Relaxed structures from a DFT study of a recoiling O atom in Al2O3; corundum structure, bonded to 4 Al, 190-atom cell at 0 K, 53° from pointing at a bonded neighbour, on a line that passes 0.6 Å from the O atom 2.5 Å ahead

They can include metastable forms, forms that only their symmetry keeps from distorting, and reference structures, such as a clean host or a free molecule. Many lattices were held, and may come from another functional. Learned potentials proposed many of the starting structures, and made any amorphous part.

A supercell after a recoil (76 Al and 114 O atoms), relaxed in r2SCAN:
190
Lattice="11.8813 -1.3719 -4.3244 -7.1288 -9.6036 -4.3244 -4.7525 10.9755 -4.3244" pbc="T T T"
Al -0.062 -0.04 -11.052
Al -0.07 -2.784 -10.559
Al 2.326 1.35 -10.559
Al -2.452 1.327 -10.547
O 3.044 -5.33 -9.733
O 0.849 -4.149 -9.717
O -1.714 -2.902 -9.719
O 3.044 -2.862 -9.724
O -4.089 -1.321 -9.718
O 0.666 -1.3 -9.725
O -6.275 -0.057 -9.718
O -1.522 -0.044 -9.729
O 3.235 -0.035 -9.724
O -4.092 1.198 -9.707
O 0.664 1.227 -9.734
O -1.703 2.808 -9.723
O 3.048 2.818 -9.717
O 0.862 4.088 -9.706
O 3.048 5.338 -9.718
O 3.137 -7.721 -9.233
Al -0.066 -5.532 -8.879
Al 4.681 -5.516 -8.882
Al -7.19 -1.426 -8.876
Al -2.441 -1.421 -8.878
Al 2.314 -1.399 -8.882
Al -4.816 2.691 -8.876
Al -0.058 2.699 -8.876
Al 4.688 2.694 -8.881
Al 2.314 6.807 -8.87
Al -2.44 -4.166 -8.396
Al 2.316 -4.144 -8.403
Al -4.818 -0.055 -8.394
Al -9.563 -0.038 -8.404
Al -0.063 -0.049 -8.408
Al 4.699 -0.049 -8.401
Al -2.44 4.069 -8.391
Al 2.322 4.064 -8.409
Al 4.698 8.131 -8.401
Al 4.739 -8.23 -8.332
O 3.765 -9.641 -7.591
O -0.789 -6.8 -7.559
O -3.355 -5.541 -7.557
O 1.411 -5.544 -7.567
O -0.787 -4.277 -7.559
O 3.978 -4.258 -7.551
O -7.918 -2.675 -7.561
O -3.168 -2.69 -7.555
O 1.588 -2.678 -7.559
O 6.343 -2.694 -7.553
O -10.485 -1.403 -7.561
O -5.732 -1.425 -7.551
O -0.979 -1.424 -7.567
O 3.775 -1.414 -7.556
O -7.918 -0.152 -7.56
O -3.169 -0.166 -7.566
O 1.586 -0.155 -7.566
O 6.341 -0.169 -7.556
O -10.297 1.448 -7.567
O -5.546 1.429 -7.557
O -0.79 1.431 -7.566
O 3.965 1.43 -7.56
O -8.107 2.698 -7.56
O -3.353 2.689 -7.559
O 1.397 2.696 -7.562
O 6.143 2.697 -7.562
O -5.543 3.952 -7.56
O -0.791 3.956 -7.554
O 3.962 3.957 -7.555
O 1.587 5.541 -7.551
O 6.341 5.547 -7.553
O -0.976 6.807 -7.55
O 3.771 6.795 -7.551
O 1.583 8.065 -7.554
O 6.34 8.068 -7.553
O 3.962 9.624 -7.551
O 1.538 -8.428 -7.501
O 6.358 -8.37 -7.545
O 4.036 -6.727 -7.467
O -5.546 -4.281 -7.549
O -3.165 5.547 -7.55
Al 7.041 -6.819 -6.754
Al -2.436 -6.913 -6.719
Al 2.311 -6.915 -6.707
Al -4.811 -2.793 -6.697
Al -0.061 -2.793 -6.721
Al 4.697 -2.781 -6.715
Al -9.564 -2.743 -6.718
Al -7.192 1.328 -6.717
Al -2.438 1.31 -6.724
Al 2.318 1.323 -6.726
Al 7.062 1.321 -6.726
Al -4.814 5.432 -6.719
Al -0.058 5.433 -6.709
Al 4.693 5.429 -6.712
Al 2.308 9.542 -6.709
Al 9.403 2.804 -6.261
Al -2.436 -9.657 -6.238
Al -4.811 -5.537 -6.233
Al -0.061 -5.54 -6.236
Al 4.675 -5.517 -6.196
Al -7.187 -1.41 -6.236
Al -2.445 -1.432 -6.237
Al 2.32 -1.424 -6.241
Al 7.067 -1.431 -6.238
Al -4.814 2.687 -6.236
Al -0.058 2.687 -6.241
Al 4.693 2.693 -6.238
Al -7.185 6.796 -6.239
Al -2.436 6.805 -6.231
Al 2.313 6.801 -6.23
O -4.082 -9.763 -5.397
O -6.461 -8.159 -5.403
O -1.708 -8.175 -5.398
O -3.895 -6.913 -5.399
O 0.856 -6.908 -5.389
O -6.453 -5.648 -5.385
O -1.708 -5.65 -5.398
O 3.032 -5.638 -5.376
O -4.081 -4.067 -5.394
O 0.671 -4.06 -5.4
O 5.425 -4.056 -5.391
O -6.274 -2.796 -5.394
O -1.516 -2.8 -5.402
O 3.234 -2.796 -5.394
O 7.981 -2.809 -5.395
O 10.179 -1.625 -5.385
O -4.083 -1.545 -5.393
O 0.673 -1.539 -5.405
O 5.42 -1.538 -5.394
O -1.712 0.047 -5.417
O 7.77 0.043 -5.376
O -6.458 0.06 -5.393
O 3.051 0.054 -5.4
O -3.896 1.308 -5.405
O 0.869 1.312 -5.415
O 5.606 1.319 -5.397
O -6.458 2.585 -5.395
O -1.705 2.581 -5.4
O 3.048 2.583 -5.401
O 7.773 2.594 -5.415
O -4.089 4.182 -5.41
O 0.664 4.166 -5.385
O 5.418 4.176 -5.394
O -6.27 5.432 -5.397
O -1.519 5.429 -5.385
O 3.231 5.433 -5.391
O -4.083 6.701 -5.394
O 0.667 6.693 -5.389
O -6.457 8.254 -5.389
O -1.706 8.289 -5.396
O -3.889 9.55 -5.397
Al -4.811 -8.282 -4.561
Al -2.434 -4.167 -4.556
Al -4.808 -0.075 -4.555
Al -0.058 -0.068 -4.58
Al 4.696 -0.055 -4.555
Al -2.452 4.055 -4.568
Al 2.32 4.062 -4.556
Al -4.807 8.177 -4.555
Al 2.31 -4.161 -4.545
Al 9.401 -0.169 -4.529
Al -2.438 -6.91 -4.076
Al -0.06 -2.805 -4.078
Al 4.689 -2.795 -4.069
Al -2.443 1.32 -4.09
Al 2.327 1.305 -4.09
Al 7.062 1.315 -4.07
Al -4.822 5.441 -4.08
Al -0.064 5.434 -4.063
Al -4.851 -2.874 -4.017
O -0.747 1.155 -3.325
O -3.216 2.834 -3.296
O -3.159 -5.427 -3.235
O -0.973 -4.176 -3.239
O -3.159 -2.914 -3.233
O 1.588 -2.908 -3.235
O -0.785 -1.337 -3.237
O 3.963 -1.317 -3.233
O 1.411 -0.062 -3.238
O 6.144 -0.06 -3.228
O -3.345 -0.049 -3.225
O 3.966 1.209 -3.236
O 1.604 2.793 -3.249
O -0.987 4.056 -3.197
O -3.167 5.362 -3.238
Al -0.023 2.639 -2.466
Al -2.434 -1.442 -2.394
Al 2.32 -1.429 -2.395
Al -0.058 -0.071 -1.921
O -1.632 2.16 -1.538
